Relaxed structures: F-43m TiNiSn(110) on F-43m ZrCoBi(110)

1 cell of TiNiSn(110) on 1 of ZrCoBi(110), with [1-10] along [1-10]; the film is strained by +4.7% and +4.7% in the plane and −3.5% along its normal. The learned potential PET-MAD placed the film on the substrate, for up to three pairs of terminations. DFT then relaxed up to 6 Å on each side of the interface, with the rest of the substrate held and the rest of the film rigid, and the same atoms of each slab alone.

The interface (11 Bi, 11 Co, 11 Ni, 11 Sn, 11 Ti and 11 Zr atoms), relaxed in r2SCAN+rVV10:
66
Lattice="4.361 0 0 0 6.1675 0 0 0 57.6" pbc="T T F"
Bi 4.358 3.041 6.725
Zr 4.358 6.137 7.098
Co 2.177 4.608 7.162
Co 4.358 1.503 9.099
Zr 2.18 3.105 9.054
Bi 2.178 0.031 9.199
Bi 4.36 3.071 11.281
Co 2.179 4.622 11.328
Zr 0 6.151 11.331
Bi 2.18 0 13.476
Co 0 1.542 13.476
Zr 2.18 3.084 13.476
Zr 0 0 15.656
Bi 0 3.084 15.656
Co 2.18 4.626 15.656
Bi 2.18 0 17.837
Co 0 1.542 17.837
Zr 2.18 3.084 17.837
Zr 0 0 20.017
Bi 0 3.084 20.017
Co 2.18 4.626 20.017
Bi 2.18 0 22.198
Co 0 1.542 22.198
Zr 2.18 3.084 22.198
Zr 0 0.003 24.368
Bi 0 3.087 24.364
Co 2.18 4.623 24.374
Co 0 1.544 26.538
Zr 2.18 3.078 26.531
Bi 2.18 6.163 26.548
Zr 4.36 0 28.712
Bi 0 3.107 28.704
Co 2.18 4.625 28.773
Sn 2.18 0.129 30.809
Ni 4.36 1.609 30.841
Ti 2.18 3.216 30.775
Ti 4.36 0.103 32.806
Sn 4.36 3.242 32.811
Ni 2.18 4.705 32.815
Sn 2.179 0.159 34.815
Ni 4.359 1.627 34.817
Ti 2.18 3.192 34.817
Ti 4.359 0.111 36.824
Sn 4.36 3.238 36.824
Ni 2.18 4.714 36.825
Sn 2.179 0.154 38.835
Ni 0 1.63 38.836
Ti 2.179 3.195 38.836
Ti 4.359 0.111 40.847
Sn 4.36 3.238 40.847
Ni 2.18 4.714 40.848
Sn 2.179 0.154 42.858
Ni 0 1.63 42.859
Ti 2.179 3.195 42.859
Ti 4.359 0.111 44.87
Sn 4.36 3.238 44.87
Ni 2.18 4.714 44.871
Sn 2.179 0.155 46.878
Ni 0.001 1.625 46.861
Ti 2.179 3.196 46.858
Sn 4.359 3.263 48.84
Ti 0.002 0.113 48.898
Ni 2.18 4.699 48.893
Ni 0 1.593 50.737
Ti 2.179 3.04 50.706
Sn 2.179 0.172 50.916

The strained slab of F-43m TiNiSn(110) alone (11 Ni, 11 Sn and 11 Ti atoms), relaxed in r2SCAN+rVV10:
33
Lattice="4.361 0 0 0 6.1675 0 0 0 33.6" pbc="T T F"
Sn 2.178 0.145 6.696
Ni 4.359 1.647 6.918
Ti 2.178 3.07 6.914
Ti 4.358 0.123 8.736
Sn 4.358 3.276 8.811
Ni 2.178 4.675 8.75
Sn 2.178 0.147 10.763
Ni 4.358 1.626 10.786
Ti 2.178 3.166 10.781
Ti 4.357 0.11 12.782
Sn 4.358 3.236 12.781
Ni 2.179 4.713 12.782
Sn 2.178 0.153 14.793
Ni 4.359 1.629 14.794
Ti 2.177 3.193 14.793
Ti 4.357 0.11 16.805
Sn 4.358 3.236 16.804
Ni 2.179 4.713 16.805
Sn 2.178 0.153 18.816
Ni 4.359 1.629 18.817
Ti 2.177 3.193 18.816
Ti 4.357 0.11 20.828
Sn 4.358 3.236 20.827
Ni 2.179 4.713 20.828
Sn 2.177 0.154 22.835
Ni 4.361 1.623 22.818
Ti 2.178 3.195 22.815
Sn 4.357 3.261 24.798
Ni 2.178 4.697 24.85
Ti 0 0.112 24.855
Ni 4.359 1.592 26.694
Ti 2.177 3.039 26.663
Sn 2.177 0.171 26.873
